Relaxed surfaces of KTi3N4 (P63/mmc)

Miller indices refer to the conventional cell with roughly a = 3.0 Å, c = 22.6 Å. A slab's termination, or an adsorbate's site, needn't be the most stable one. Unless it was free, the lattice is the bulk crystal's, which may come from another functional.

A (0001) slab (4 K, 16 N and 12 Ti atoms), relaxed in r2SCAN:
32
Lattice="3.0272 0 0 0 5.2432 0 0 0 38.0005" pbc="T T F"
K 1.514 4.337 7.887
N 1.514 2.641 9.937
N 0 5.23 9.904
Ti 1.514 0.892 10.775
Ti 0 3.486 10.842
N 0 1.743 12.188
N 1.514 4.378 12.205
Ti 0 0.004 13.384
Ti 1.514 2.62 13.397
N 1.514 0.877 14.593
N 0 3.495 14.592
Ti 0 1.75 15.944
Ti 1.514 4.372 15.938
N 0 0.001 16.883
N 1.514 2.623 16.886
K 1.514 0.875 19.001
K 0 3.497 19
N 0 0.002 21.115
N 1.514 2.623 21.117
Ti 0 1.75 22.063
Ti 1.514 4.372 22.056
N 1.514 0.873 23.408
N 0 3.498 23.407
Ti 1.514 2.626 24.617
Ti 0 5.241 24.604
N 0 1.756 25.795
N 1.514 4.365 25.812
Ti 1.514 0.865 27.159
Ti 0 3.513 27.226
N 0 0.019 28.063
N 1.514 2.609 28.097
K 0 1.715 30.114

A (10-13) slab (10 K, 40 N and 30 Ti atoms), relaxed in r2SCAN with the first 39 atoms held:
80
Lattice="3.0272 0 0 1.5136 23.7788 0 0 0 30.309" pbc="T T F"
N 3.027 9.413 12.22
Ti 1.514 7.987 12.647
N 3.027 21.158 12.633
N 1.514 23.608 12.565
N 3.027 16.146 12.728
N 1.514 18.596 12.661
N 3.027 6.562 13.073
Ti 1.514 5.002 13.452
K 3.027 13.571 13.678
N 1.514 11.285 13.802
Ti 1.514 16.747 13.865
Ti 3.027 19.443 13.884
Ti 1.514 22.139 13.903
N 3.027 3.823 13.965
K 1.514 1.537 14.09
Ti 3.027 10.105 14.315
N 1.514 8.546 14.694
N 3.027 22.741 15.039
Ti 3.027 7.12 15.121
N 3.027 17.729 15.135
N 1.514 20.291 15.107
N 1.514 15.279 15.202
N 1.514 5.695 15.547
Ti 3.027 4.135 15.927
K 1.514 12.704 16.152
N 3.027 10.418 16.276
Ti 3.027 15.88 16.339
N 1.514 2.956 16.439
Ti 1.514 18.576 16.358
Ti 3.027 21.272 16.377
K 3.027 0.67 16.564
Ti 1.514 9.238 16.789
N 3.027 7.679 17.169
N 1.514 21.873 17.513
Ti 1.514 6.253 17.595
N 1.514 16.861 17.609
N 3.027 19.424 17.581
N 3.027 14.412 17.676
N 3.027 4.827 18.021
K 3.027 15.235 7.911
N 3.027 17.933 7.878
N 1.514 12.866 8.8
Ti 1.514 18.368 8.837
Ti 3.027 11.882 9.365
N 1.514 10.187 9.834
N 1.514 16.948 10.245
Ti 3.027 8.922 10.324
N 3.027 19.464 10.298
N 1.514 7.471 10.594
K 1.514 14.463 11.014
K 3.027 2.645 11.054
Ti 3.027 6.037 11.172
N 3.027 12.176 11.32
Ti 3.027 17.511 11.313
N 1.514 4.787 11.404
Ti 1.514 20.14 11.351
Ti 3.027 22.852 11.629
Ti 1.514 11.034 11.844
Ti 1.514 3.21 18.402
Ti 1.514 15.307 18.749
N 1.514 9.481 18.829
Ti 3.027 17.847 18.817
N 3.027 2.078 18.956
K 3.027 11.615 18.977
Ti 1.514 20.505 18.998
Ti 3.027 8.215 19.065
K 3.027 23.531 19.373
N 1.514 6.797 19.646
Ti 3.027 5.348 19.912
N 1.514 18.561 19.877
N 3.027 16.042 19.981
N 3.027 21.013 20.027
N 1.514 4.09 20.41
Ti 3.027 2.443 20.901
Ti 1.514 17.205 21.27
N 1.514 1.499 21.543
Ti 3.027 19.927 21.831
N 3.027 17.849 22.17
N 1.514 20.642 22.585
K 1.514 23.251 22.797

A (10-10) slab (8 K, 32 N and 24 Ti atoms), relaxed in r2SCAN with the first 40 atoms held:
64
Lattice="3.0272 0 0 0 22.4405 0 0 0 30.4158" pbc="T T F"
N 1.514 1.205 12.149
N 1.514 10.016 12.149
Ti 1.514 13.771 12.149
Ti 1.514 19.89 12.149
Ti 0 2.551 13.023
Ti 0 8.67 13.023
N 0 12.425 13.023
K 0 16.83 13.023
N 0 21.236 13.023
Ti 1.514 0 13.897
N 1.514 3.494 13.897
N 1.514 7.726 13.897
Ti 1.514 11.22 13.897
N 1.514 14.714 13.897
N 1.514 18.947 13.897
N 0 1.205 14.771
K 0 5.61 14.771
N 0 10.016 14.771
Ti 0 13.771 14.771
Ti 0 19.89 14.771
Ti 1.514 2.551 15.645
Ti 1.514 8.67 15.645
N 1.514 12.425 15.645
K 1.514 16.83 15.645
N 1.514 21.236 15.645
Ti 0 0 16.519
N 0 3.494 16.519
N 0 7.726 16.519
Ti 0 11.22 16.519
N 0 14.714 16.519
N 0 18.947 16.519
N 1.514 1.205 17.393
K 1.514 5.61 17.393
N 1.514 10.016 17.393
Ti 1.514 13.771 17.393
Ti 1.514 19.89 17.393
Ti 0 2.551 18.266
Ti 0 8.67 18.266
N 0 12.425 18.266
N 0 21.236 18.266
K 0 16.83 7.467
N 1.514 14.654 8.701
N 1.514 19.006 8.701
Ti 0 13.858 9.531
Ti 0 19.803 9.531
K 1.514 16.83 10.335
N 1.514 12.343 10.513
N 1.514 21.318 10.513
N 0 14.718 11.273
N 0 18.943 11.273
Ti 0 11.312 11.4
Ti 0 22.349 11.4
Ti 1.514 0.091 19.016
Ti 1.514 11.129 19.016
N 1.514 3.498 19.143
N 1.514 7.723 19.143
N 0 1.123 19.902
N 0 10.097 19.902
K 0 5.61 20.081
Ti 1.514 2.638 20.885
Ti 1.514 8.583 20.885
N 0 3.434 21.715
N 0 7.786 21.715
K 1.514 5.61 22.949

A (10-11) slab (8 K, 32 N and 24 Ti atoms), relaxed in r2SCAN with the first 38 atoms held:
64
Lattice="3.0272 0 0 1.5136 22.5931 0 0 0 30.5039" pbc="T T F"
Ti 3.027 7.8 12.041
N 3.027 11.53 12.477
Ti 1.514 19.046 12.475
N 1.514 6.762 12.799
N 3.027 0.182 12.911
K 3.027 15.905 12.988
Ti 1.514 10.232 13.205
K 3.027 4.558 13.422
N 3.027 20.281 13.499
N 1.514 13.702 13.61
Ti 1.514 1.418 13.935
N 3.027 8.934 13.933
N 1.514 17.906 14.101
Ti 3.027 12.664 14.369
Ti 1.514 21.376 14.507
Ti 1.514 7.496 14.645
N 3.027 2.253 14.912
N 1.514 11.225 15.081
Ti 3.027 18.742 15.079
N 3.027 6.457 15.403
N 3.027 22.471 15.514
K 1.514 15.601 15.592
Ti 3.027 9.928 15.809
K 1.514 4.254 16.026
N 1.514 19.977 16.103
N 3.027 13.398 16.214
Ti 3.027 1.114 16.539
N 1.514 8.63 16.537
N 3.027 17.602 16.705
Ti 1.514 12.36 16.973
Ti 3.027 21.072 17.111
Ti 3.027 7.192 17.249
N 1.514 1.949 17.516
N 3.027 10.921 17.684
Ti 1.514 18.437 17.683
N 1.514 6.153 18.007
N 1.514 22.167 18.118
Ti 1.514 9.623 18.413
K 3.027 16.569 7.469
N 1.514 14.242 8.439
N 1.514 18.579 8.945
Ti 3.027 13.357 9.172
Ti 3.027 19.275 9.865
N 1.514 11.745 9.983
K 1.514 16.232 10.306
Ti 3.027 10.604 10.736
N 3.027 14.029 11.003
N 1.514 20.656 11.016
N 1.514 9.184 11.289
N 3.027 18.21 11.493
Ti 1.514 13.005 11.763
Ti 3.027 21.582 12.02
N 3.027 19.606 18.709
K 3.027 3.973 18.812
N 3.027 8.484 19.107
Ti 1.514 0.904 19.208
Ti 1.514 20.879 19.593
Ti 1.514 6.849 19.861
N 3.027 1.68 20.134
N 3.027 6.002 20.61
N 3.027 21.763 20.55
Ti 3.027 0.517 21.772
K 1.514 3.759 21.969
N 1.514 1.124 22.636

A (10-12) slab (10 K, 40 N and 30 Ti atoms), relaxed in r2SCAN with the first 52 atoms held:
80
Lattice="3.0272 0 0 0 23.0449 0 0 0 32.467" pbc="T T F"
Ti 0 6.852 12.249
N 0 22.23 12.253
Ti 1.514 12.018 12.559
N 1.514 19.685 12.556
N 1.514 5.734 12.886
N 0 17.257 12.886
N 0 10.508 13.104
K 0 3.475 13.255
Ti 1.514 0.297 13.41
Ti 1.514 9.137 13.681
Ti 0 20.659 13.681
Ti 1.514 17.977 13.951
K 0 14.798 14.106
N 0 7.765 14.258
N 0 1.016 14.476
N 1.514 12.539 14.476
Ti 1.514 6.255 14.802
N 1.514 21.633 14.806
Ti 0 11.421 15.112
N 0 19.088 15.108
N 0 5.138 15.439
N 1.514 16.66 15.439
N 1.514 9.912 15.657
K 1.514 2.878 15.808
Ti 0 22.745 15.963
Ti 0 8.54 16.234
Ti 1.514 20.063 16.234
Ti 0 17.38 16.504
K 1.514 14.202 16.659
N 1.514 7.168 16.81
N 1.514 0.42 17.028
N 0 11.942 17.028
Ti 0 5.659 17.355
N 0 21.037 17.359
Ti 1.514 10.825 17.665
N 1.514 18.492 17.661
N 1.514 4.541 17.991
N 0 16.064 17.991
N 0 9.315 18.209
K 0 2.282 18.361
Ti 1.514 22.148 18.516
Ti 1.514 7.944 18.786
Ti 0 19.466 18.786
Ti 1.514 16.784 19.057
K 0 13.605 19.212
N 0 6.572 19.363
N 1.514 11.346 19.581
N 0 22.868 19.581
Ti 1.514 5.062 19.908
N 1.514 20.44 19.911
Ti 0 10.228 20.218
N 0 17.895 20.214
N 0 18.611 7.889
K 0 15.916 8.244
Ti 1.514 19.125 8.812
N 1.514 13.545 9.346
Ti 0 12.623 10.003
N 0 20.329 10.173
N 1.514 17.797 10.318
N 1.514 10.951 10.644
Ti 1.514 21.11 11.225
Ti 0 9.757 11.259
Ti 0 18.471 11.317
K 1.514 15.374 11.365
N 1.514 8.285 11.648
N 0 13.113 11.907
N 0 3.967 20.56
N 1.514 8.795 20.819
K 1.514 1.707 21.102
Ti 0 21.654 21.15
Ti 0 7.323 21.208
Ti 1.514 19.015 21.242
N 1.514 6.13 21.823
N 1.514 22.328 22.149
N 0 19.796 22.294
Ti 0 4.457 22.464
N 1.514 3.535 23.121
Ti 1.514 21 23.655
K 0 1.164 24.223
N 0 21.514 24.578
